Relaxed structures from a DFT study of the reaction H* + H* → H2(g) (recombinative desorption) at the two atoms of one dimer (Si-H and Si-H) on H-covered Si0.75Ge0.25(001)-2×1

They can include metastable forms and reference structures, such as a clean host or a free molecule. Learned potentials proposed many of the starting structures, and made any amorphous part.

A slab (Ge27H48Si85), relaxed in r2SCAN+rVV10 with the first 64 atoms held:
160
Lattice="15.5313 0 0 0 15.5313 0 0 0 25" pbc="T T F"
H 1.941 0.808 6.032
H 5.824 0.808 6.032
H 9.707 0.808 6.032
H 13.59 0.77 6
H 1.941 3.074 6.032
H 5.824 3.074 6.032
H 9.707 3.074 6.032
H 13.59 3.112 6
H 1.941 4.691 6.032
H 5.824 4.691 6.032
H 9.707 4.653 6
H 13.59 4.653 6
H 1.941 6.957 6.032
H 5.824 6.957 6.032
H 9.707 6.995 6
H 13.59 6.995 6
H 1.941 8.536 6
H 5.824 8.574 6.032
H 9.707 8.574 6.032
H 13.59 8.574 6.032
H 5.824 10.84 6.032
H 9.707 10.84 6.032
H 13.59 10.84 6.032
H 1.941 10.878 6
H 1.941 12.457 6.032
H 5.824 12.457 6.032
H 9.707 12.457 6.032
H 13.59 12.457 6.032
H 1.941 14.723 6.032
H 5.824 14.723 6.032
H 9.707 14.723 6.032
H 13.59 14.723 6.032
Si 1.941 1.941 7
Si 5.824 1.941 7
Si 9.707 1.941 7
Ge 13.59 1.941 7
Si 1.941 5.824 7
Si 5.824 5.824 7
Ge 9.707 5.824 7
Ge 13.59 5.824 7
Ge 1.941 9.707 7
Si 5.824 9.707 7
Si 9.707 9.707 7
Si 13.59 9.707 7
Si 1.941 13.59 7
Si 5.824 13.59 7
Si 9.707 13.59 7
Si 13.59 13.59 7
Si 0 1.941 8.373
Ge 3.883 1.941 8.373
Si 7.766 1.941 8.373
Si 11.649 1.941 8.373
Ge 0 5.824 8.373
Si 3.883 5.824 8.373
Si 7.766 5.824 8.373
Si 11.649 5.824 8.373
Si 0 9.707 8.373
Si 3.883 9.707 8.373
Si 7.766 9.707 8.373
Si 11.649 9.707 8.373
Ge 0 13.59 8.373
Ge 3.883 13.59 8.373
Si 7.766 13.59 8.373
Si 11.649 13.59 8.373
Si 7.736 0 9.732
Si 3.898 3.908 9.742
Si 7.711 3.886 9.712
Si 11.695 3.882 9.71
Si 15.502 3.857 9.747
Si 0.005 7.792 9.735
Si 3.904 7.768 9.723
Si 3.895 11.625 9.734
Si 7.759 11.647 9.713
Si 11.663 11.648 9.713
Si 15.527 11.623 9.736
Ge 11.681 -0.001 9.765
Si 15.503 0.026 9.75
Ge 7.728 7.764 9.765
Ge 11.664 7.767 9.75
Ge 3.913 15.528 9.814
Si 1.934 3.884 11.02
Ge 9.702 3.885 11.019
Si 1.952 7.769 11.019
Si 1.946 11.639 11.024
Si 9.711 11.646 11.006
Si 9.676 15.528 11.041
Si 1.904 0.006 11.064
Si 5.814 3.888 11.146
Si 9.705 7.772 11.08
Si 13.621 0.009 11.206
Si 13.584 3.848 11.162
Si 5.782 7.766 11.176
Ge 13.632 7.792 11.21
Ge 5.833 11.668 11.177
Ge 13.594 11.651 11.182
Si 5.867 15.51 11.211
Si 1.93 1.957 12.345
Si 1.924 5.824 12.33
Si 1.941 9.703 12.341
Si 9.723 9.725 12.349
Si 1.941 13.581 12.34
Si 9.691 13.58 12.322
Si 9.706 1.923 12.357
Si 9.724 5.838 12.375
Si 13.559 1.94 12.584
Ge 5.797 1.953 12.596
Ge 5.788 5.82 12.598
Ge 13.598 5.782 12.624
Ge 5.828 9.683 12.637
Si 13.598 9.726 12.646
Si 5.843 13.606 12.625
Si 13.63 13.613 12.59
Si 11.529 1.94 13.833
Si 3.727 1.972 13.846
Si 3.717 5.822 13.846
Si 0.122 9.71 13.844
Si 11.544 9.709 13.849
Si 0.123 13.577 13.84
Si 3.775 13.594 13.817
Si 7.898 13.572 13.843
Ge 11.557 13.593 13.835
Ge 7.881 1.92 13.901
Ge 0.079 1.957 13.867
Si 0.14 5.823 13.86
Si 11.528 5.824 13.872
Ge 7.886 5.859 13.902
Si 3.738 9.678 13.859
Si 7.923 9.717 13.864
Ge 3.148 0.003 15.082
Si 10.924 0.018 15.07
Si 0.74 3.913 15.099
Si 3.141 3.895 15.071
Si 10.982 3.874 15.076
Si 0.719 7.771 15.058
Si 3.125 7.752 15.066
Si 8.543 7.821 15.108
Si 10.948 7.777 15.071
Si 0.707 11.646 15.061
Si 10.921 11.63 15.07
Ge 3.155 11.65 15.085
Si 8.513 11.651 15.064
Si 0.704 15.503 15.069
Si 8.521 15.475 15.089
Ge 8.544 3.885 15.179
H 11.567 3.851 16.449
H 0.178 7.771 16.45
H 11.47 0.014 16.459
H 0.206 3.926 16.493
H 3.701 3.896 16.456
H 3.66 7.743 16.46
H 8.025 7.838 16.507
H 11.499 7.793 16.459
H 0.167 11.645 16.453
H 11.453 11.644 16.465
H 3.705 11.668 16.519
H 7.981 11.66 16.459
H 8 15.449 16.487
H 0.171 15.489 16.464
H 3.704 15.527 16.513
H 8.018 3.884 16.622
